Relaxed structures: Fe(110) on MgWO4(010) (wolframite structure)

The metal film is strained to fit the substrate, and the learned potential PET-MAD placed it. DFT then relaxed the substrate's upper half and the film's two nearest planes, with the rest of the film rigid.

The interface (48 Fe, 12 Mg, 48 O and 12 W atoms), relaxed in r2SCAN+rVV10:
120
Lattice="-4.9106 0 0 0.1146 -14.0048 0 0 0 28.7061" pbc="T T F"
O -1.988 -12.786 5.506
O -0.251 -10.532 5.5
O -2.027 -8.118 5.506
O -0.289 -5.864 5.5
O -2.065 -3.45 5.506
O -0.328 -1.196 5.5
Mg -3.555 -13.993 6.029
Mg -3.593 -9.325 6.029
Mg -3.631 -4.656 6.029
W -1.121 -11.654 6.571
W -1.159 -6.986 6.571
W -1.197 -2.318 6.571
O -4.522 -12.694 7.076
O -2.636 -10.632 7.076
O -4.56 -8.025 7.076
O -2.674 -5.964 7.076
O -4.599 -3.357 7.076
O -2.712 -1.295 7.076
O -2.054 -12.688 8.265
O -0.205 -10.649 8.261
O -2.093 -8.019 8.265
O -0.244 -5.981 8.261
O -2.131 -3.351 8.265
O -0.282 -1.312 8.261
W -3.584 -11.673 8.715
W -3.622 -7.005 8.715
W -3.661 -2.337 8.715
Mg -1.151 -9.337 9.537
Mg -1.189 -4.668 9.537
Mg -1.228 0 9.537
O -4.32 -12.871 9.819
O -2.855 -10.47 9.819
O -4.358 -8.203 9.819
O -2.893 -5.802 9.819
O -4.396 -3.535 9.819
O -2.931 -1.134 9.819
O -1.871 -12.87 11.193
O -0.39 -10.475 11.193
O -1.892 -8.203 11.196
O -0.419 -5.806 11.203
O -1.957 -3.534 11.203
O -0.483 -1.137 11.197
Mg -3.597 -9.34 11.46
Mg -3.643 -4.672 11.479
Mg -3.688 -0.002 11.46
W -1.129 -11.674 12.299
W -1.132 -7.028 12.306
W -1.242 -2.316 12.307
O -4.499 -12.698 12.733
O -2.67 -10.648 12.734
O -4.495 -8.021 12.743
O -2.789 -1.321 12.743
O -2.666 -5.972 12.759
O -4.618 -3.37 12.758
O -2.03 -12.706 13.941
O -0.226 -10.639 13.942
O -2.003 -8.017 13.949
O -0.202 -5.961 13.959
O -2.169 -3.381 13.958
O -0.368 -1.325 13.951
W -3.583 -11.672 14.335
W -3.562 -6.973 14.36
W -3.719 -2.369 14.359
Mg -1.184 -4.671 15.089
Mg -1.11 -9.33 15.156
Mg -1.26 -0.009 15.156
O -4.364 -12.791 15.527
O -2.8 -10.559 15.529
O -4.3 -8.152 15.527
O -2.978 -1.19 15.524
O -2.768 -5.922 15.618
O -4.508 -3.423 15.618
Fe -4.452 -12.906 17.521
Fe -2.68 -10.463 17.522
Fe -3.733 -8.227 17.508
Fe -2.057 -5.846 17.546
Fe -0.287 -3.522 17.546
Fe -3.508 -1.137 17.508
Fe -1.936 -12.854 17.849
Fe -0.287 -10.515 17.844
Fe -1.225 -8.171 17.825
Fe -4.55 -5.859 17.772
Fe -2.703 -3.505 17.774
Fe -1.107 -1.194 17.826
Fe -3.561 -11.688 19.641
Fe -2.818 -7.026 19.645
Fe -4.429 -2.348 19.644
Fe -0.24 -13.999 19.714
Fe -1.105 -11.688 19.738
Fe -1.977 -9.378 19.715
Fe -4.408 -9.332 19.714
Fe -0.36 -7.015 19.728
Fe -3.618 -4.687 19.697
Fe -1.163 -4.686 19.661
Fe -1.975 -2.359 19.727
Fe -2.836 -0.041 19.716
Fe -4.367 -12.859 21.722
Fe -1.912 -12.859 21.722
Fe -2.749 -10.525 21.722
Fe -0.294 -10.525 21.722
Fe -3.587 -8.191 21.722
Fe -1.132 -8.191 21.722
Fe -4.424 -5.857 21.722
Fe -1.969 -5.857 21.722
Fe -2.807 -3.523 21.722
Fe -0.351 -3.523 21.722
Fe -3.644 -1.189 21.722
Fe -1.189 -1.189 21.722
Fe -3.558 -11.692 23.741
Fe -1.103 -11.692 23.741
Fe -4.396 -9.358 23.741
Fe -1.94 -9.358 23.741
Fe -2.778 -7.024 23.741
Fe -0.323 -7.024 23.741
Fe -3.615 -4.69 23.741
Fe -1.16 -4.69 23.741
Fe -4.453 -2.356 23.741
Fe -1.998 -2.356 23.741
Fe -2.835 -0.022 23.741
Fe -0.38 -0.022 23.741

The substrate's slab alone (12 Mg, 48 O and 12 W atoms), relaxed in r2SCAN+rVV10:
72
Lattice="-4.9106 0 0 0.1146 -14.0048 0 0 0 28.7061" pbc="T T F"
O -1.988 -12.786 5.506
O -0.251 -10.532 5.5
O -2.027 -8.118 5.506
O -0.289 -5.864 5.5
O -2.065 -3.45 5.506
O -0.328 -1.196 5.5
Mg -3.555 -13.993 6.029
Mg -3.593 -9.325 6.029
Mg -3.631 -4.656 6.029
W -1.121 -11.654 6.571
W -1.159 -6.986 6.571
W -1.197 -2.318 6.571
O -4.522 -12.694 7.076
O -2.636 -10.632 7.076
O -4.56 -8.025 7.076
O -2.674 -5.964 7.076
O -4.599 -3.357 7.076
O -2.712 -1.295 7.076
O -2.054 -12.688 8.265
O -0.205 -10.649 8.261
O -2.093 -8.019 8.265
O -0.244 -5.981 8.261
O -2.131 -3.351 8.265
O -0.282 -1.312 8.261
W -3.584 -11.673 8.715
W -3.622 -7.005 8.715
W -3.661 -2.337 8.715
Mg -1.151 -9.337 9.537
Mg -1.189 -4.668 9.537
Mg -1.228 0 9.537
O -4.32 -12.871 9.819
O -2.855 -10.47 9.819
O -4.358 -8.203 9.819
O -2.893 -5.802 9.819
O -4.396 -3.535 9.819
O -2.931 -1.134 9.819
O -1.865 -12.871 11.195
O -0.4 -10.47 11.195
O -1.903 -8.203 11.195
O -0.438 -5.802 11.195
O -1.941 -3.535 11.195
O -0.476 -1.133 11.195
Mg -3.607 -9.337 11.476
Mg -3.645 -4.668 11.476
Mg -3.683 0 11.476
W -1.133 -11.669 12.298
W -1.171 -7.001 12.298
W -1.209 -2.333 12.298
O -4.512 -12.692 12.75
O -2.663 -10.652 12.748
O -4.55 -8.023 12.75
O -2.701 -5.984 12.748
O -4.589 -3.355 12.75
O -2.739 -1.316 12.748
O -2.079 -12.705 13.937
O -0.191 -10.645 13.936
O -2.118 -8.037 13.937
O -0.229 -5.976 13.936
O -2.156 -3.369 13.937
O -0.267 -1.308 13.936
W -3.592 -11.679 14.442
W -3.63 -7.011 14.442
W -3.668 -2.343 14.442
Mg -1.157 -9.343 14.98
Mg -1.195 -4.675 14.98
Mg -1.233 -0.006 14.98
O -4.461 -12.803 15.508
O -2.724 -10.55 15.505
O -4.499 -8.135 15.508
O -2.762 -5.882 15.505
O -4.538 -3.467 15.508
O -2.8 -1.213 15.505

The strained film alone (48 Fe atoms), relaxed in r2SCAN+rVV10:
48
Lattice="-4.9106 0 0 0.1146 -14.0048 0 0 0 28.7061" pbc="T T F"
Fe -4.222 -11.921 17.626
Fe -1.766 -11.921 17.626
Fe -2.604 -9.587 17.626
Fe -0.149 -9.587 17.626
Fe -3.441 -7.253 17.626
Fe -0.986 -7.253 17.626
Fe -4.279 -4.919 17.626
Fe -1.824 -4.919 17.626
Fe -2.661 -2.584 17.626
Fe -0.206 -2.584 17.626
Fe -3.499 -0.25 17.626
Fe -1.043 -0.25 17.626
Fe -2.575 -13.088 19.631
Fe -0.12 -13.088 19.631
Fe -3.412 -10.754 19.631
Fe -0.957 -10.754 19.631
Fe -4.25 -8.419 19.631
Fe -1.795 -8.419 19.631
Fe -2.632 -6.085 19.631
Fe -0.177 -6.085 19.631
Fe -3.47 -3.751 19.631
Fe -1.015 -3.751 19.631
Fe -4.307 -1.417 19.631
Fe -1.852 -1.417 19.631
Fe -4.209 -11.928 21.657
Fe -1.754 -11.928 21.657
Fe -2.591 -9.594 21.657
Fe -0.136 -9.594 21.657
Fe -3.428 -7.26 21.657
Fe -0.973 -7.26 21.657
Fe -4.266 -4.926 21.657
Fe -1.811 -4.926 21.657
Fe -2.648 -2.592 21.657
Fe -0.193 -2.592 21.657
Fe -3.486 -0.258 21.657
Fe -1.031 -0.258 21.657
Fe -2.562 -13.095 23.676
Fe -0.107 -13.095 23.676
Fe -3.4 -10.761 23.676
Fe -0.945 -10.761 23.676
Fe -4.237 -8.427 23.676
Fe -1.782 -8.427 23.676
Fe -2.62 -6.093 23.676
Fe -0.164 -6.093 23.676
Fe -3.457 -3.759 23.676
Fe -1.002 -3.759 23.676
Fe -4.295 -1.425 23.676
Fe -1.839 -1.425 23.676
